Relaxed point defects in Y3Si2 (P4/mbm)

Each is one defect in a periodic cell, named by the atoms that it adds and removes. Nearby atoms may have rearranged, and its site needn't be the most stable one. Unless it was free, the lattice is the bulk crystal's, which may come from another functional.

One interstitial N atom (NSi24Y36, net moment 6.9 μB), relaxed in r2SCAN with the lattice free:
61
Lattice="-7.4881 -7.4881 0 -7.4881 7.4881 0 0 0 -12.7857" pbc="T T T"
Y -7.488 -7.484 -12.774
Y -11.232 -3.74 -12.768
Y -7.488 0.004 -12.774
Y -8.778 -5.045 -10.662
N -3.744 -3.74 -10.662
Y -6.012 -2.533 -10.662
Y -2.537 -1.472 -10.662
Y -9.926 -1.286 -10.662
Y -5.049 1.295 -10.662
Y -12.438 1.481 -10.662
Y -8.964 2.542 -10.662
Y -6.198 5.054 -10.662
Y -7.488 -7.484 -8.551
Y -11.232 -3.74 -8.557
Y -7.488 0.004 -8.551
Si -6.64 -4.625 -8.493
Si -8.348 -2.861 -8.531
Si -12.111 -0.856 -8.531
Si -4.629 -0.843 -8.493
Si -10.347 0.852 -8.493
Si -2.865 0.864 -8.531
Si -6.628 2.869 -8.531
Si -8.335 4.633 -8.493
Y -3.744 -3.74 -8.442
Y -8.805 -5.049 -6.408
Y -6.197 -2.414 -6.379
Y -9.922 -1.313 -6.408
Y -2.418 -1.287 -6.379
Y -12.557 1.295 -6.379
Y -5.053 1.322 -6.408
Y -8.779 2.423 -6.379
Y -6.17 5.058 -6.408
Y -7.488 -7.484 -4.27
Si -6.624 -4.61 -4.269
Y -11.232 -3.74 -4.269
Y -3.744 -3.74 -4.269
Si -8.368 -2.869 -4.269
Si -12.103 -0.876 -4.269
Si -4.614 -0.86 -4.269
Y -7.488 0.004 -4.269
Si -10.361 0.868 -4.269
Si -2.873 0.884 -4.269
Si -6.608 2.877 -4.269
Si -8.352 4.619 -4.269
Y -6.197 -2.414 -2.16
Y -2.418 -1.287 -2.16
Y -12.557 1.295 -2.16
Y -8.779 2.423 -2.16
Y -8.805 -5.049 -2.131
Y -9.922 -1.313 -2.131
Y -5.053 1.322 -2.131
Y -6.17 5.058 -2.131
Y -3.744 -3.74 -0.097
Si -6.64 -4.625 -0.046
Si -8.348 -2.861 -0.008
Si -12.111 -0.856 -0.008
Si -4.629 -0.843 -0.046
Si -10.347 0.852 -0.046
Si -2.865 0.864 -0.008
Si -6.628 2.869 -0.008
Si -8.335 4.633 -0.046
